Relaxed structures: KMg4Sb3

In KMg4Sb3, every Sb atom was replaced by P, As or Bi. Each began in the structure of KMg4Sb3, and the atoms and the lattice relaxed within its symmetry.

KMg4Sb3 (R-3m), relaxed in LDA (VASP):
{"group": "R-3m", "cell": {"a": 4.671, "c": 36.686}, "sites": [["K", "3a", 0, 0, 0], ["Mg", "6c", 0, 0, 0.1985], ["Mg", "6c", 0, 0, 0.413], ["Sb", "3b", 0, 0, 0.5], ["Sb", "6c", 0, 0, 0.2727]]}

KMg4Sb3 (R-3m), relaxed in r2SCAN+D3(BJ) (our DFT code):
{"group": "R-3m", "cell": {"a": 4.7, "c": 37.269}, "sites": [["K", "3a", 0, 0, 0], ["Mg", "6c", 0, 0, 0.198], ["Mg", "6c", 0, 0, 0.4136], ["Sb", "3b", 0, 0, 0.5], ["Sb", "6c", 0, 0, 0.2713]]}

KMg4Sb3 (R-3m), relaxed in PBEsol+D3 (SIESTA):
{"group": "R-3m", "cell": {"a": 4.695, "c": 36.747}, "sites": [["K", "3a", 0, 0, 0], ["Mg", "6c", 0, 0, 0.1989], ["Mg", "6c", 0, 0, 0.413], ["Sb", "3b", 0, 0, 0.5], ["Sb", "6c", 0, 0, 0.2736]]}

KMg4P3 (R-3m), relaxed in PBEsol (our DFT code):
{"group": "R-3m", "cell": {"a": 4.27, "c": 34.868}, "sites": [["K", "3a", 0, 0, 0], ["Mg", "6c", 0, 0, 0.1974], ["Mg", "6c", 0, 0, 0.4124], ["P", "3b", 0, 0, 0.5], ["P", "6c", 0, 0, 0.2684]]}

KMg4P3 (R-3m), relaxed in r2SCAN (our DFT code):
{"group": "R-3m", "cell": {"a": 4.279, "c": 35.184}, "sites": [["K", "3a", 0, 0, 0], ["Mg", "6c", 0, 0, 0.1972], ["Mg", "6c", 0, 0, 0.4124], ["P", "3b", 0, 0, 0.5], ["P", "6c", 0, 0, 0.2674]]}

KMg4P3 (R-3m), relaxed in r2SCAN+D3(BJ) (our DFT code):
{"group": "R-3m", "cell": {"a": 4.256, "c": 34.779}, "sites": [["K", "3a", 0, 0, 0], ["Mg", "6c", 0, 0, 0.1972], ["Mg", "6c", 0, 0, 0.4122], ["P", "3b", 0, 0, 0.5], ["P", "6c", 0, 0, 0.268]]}

KMg4P3 (R-3m), relaxed in PBEsol+D3 (SIESTA):
{"group": "R-3m", "cell": {"a": 4.264, "c": 34.623}, "sites": [["K", "3a", 0, 0, 0], ["Mg", "6c", 0, 0, 0.1977], ["Mg", "6c", 0, 0, 0.4126], ["P", "3b", 0, 0, 0.5], ["P", "6c", 0, 0, 0.2693]]}

KMg4As3 (R-3m), relaxed in r2SCAN+D3(BJ) (our DFT code):
{"group": "R-3m", "cell": {"a": 4.377, "c": 35.423}, "sites": [["As", "3b", 0, 0, 0.5], ["As", "6c", 0, 0, 0.2693], ["K", "3a", 0, 0, 0], ["Mg", "6c", 0, 0, 0.1976], ["Mg", "6c", 0, 0, 0.4125]]}

KMg4As3 (R-3m), relaxed in PBEsol+D3 (SIESTA):
{"group": "R-3m", "cell": {"a": 4.386, "c": 35.248}, "sites": [["As", "3b", 0, 0, 0.5], ["As", "6c", 0, 0, 0.2708], ["K", "3a", 0, 0, 0], ["Mg", "6c", 0, 0, 0.1981], ["Mg", "6c", 0, 0, 0.4127]]}

KMg4Bi3 (R-3m), relaxed in LDA (VASP):
{"group": "R-3m", "cell": {"a": 4.779, "c": 37.216}, "sites": [["Bi", "3b", 0, 0, 0.5], ["Bi", "6c", 0, 0, 0.2744], ["K", "3a", 0, 0, 0], ["Mg", "6c", 0, 0, 0.1991], ["Mg", "6c", 0, 0, 0.4135]]}

KMg4Bi3 (R-3m), relaxed in r2SCAN+D3(BJ) (our DFT code):
{"group": "R-3m", "cell": {"a": 4.795, "c": 37.779}, "sites": [["Bi", "3b", 0, 0, 0.5], ["Bi", "6c", 0, 0, 0.2728], ["K", "3a", 0, 0, 0], ["Mg", "6c", 0, 0, 0.1988], ["Mg", "6c", 0, 0, 0.4142]]}

KMg4Bi3 (R-3m), relaxed in PBEsol+D3 (SIESTA):
{"group": "R-3m", "cell": {"a": 4.796, "c": 37.077}, "sites": [["Bi", "3b", 0, 0, 0.5], ["Bi", "6c", 0, 0, 0.2758], ["K", "3a", 0, 0, 0], ["Mg", "6c", 0, 0, 0.1998], ["Mg", "6c", 0, 0, 0.413]]}

KMg4As3 (R-3m), held on the lattice of KMg4Sb3, relaxed in r2SCAN+D3(BJ) (our DFT code):
{"group": "R-3m", "cell": {"a": 4.7, "c": 37.267}, "sites": [["As", "3b", 0, 0, 0.5], ["As", "6c", 0, 0, 0.2647], ["K", "3a", 0, 0, 0], ["Mg", "6c", 0, 0, 0.196], ["Mg", "6c", 0, 0, 0.4158]]}

KMg4As3 (R-3m), held on the lattice of KMg4Sb3, relaxed in PBEsol+D3 (SIESTA):
{"group": "R-3m", "cell": {"a": 4.695, "c": 36.748}, "sites": [["As", "3b", 0, 0, 0.5], ["As", "6c", 0, 0, 0.2666], ["K", "3a", 0, 0, 0], ["Mg", "6c", 0, 0, 0.1964], ["Mg", "6c", 0, 0, 0.4149]]}
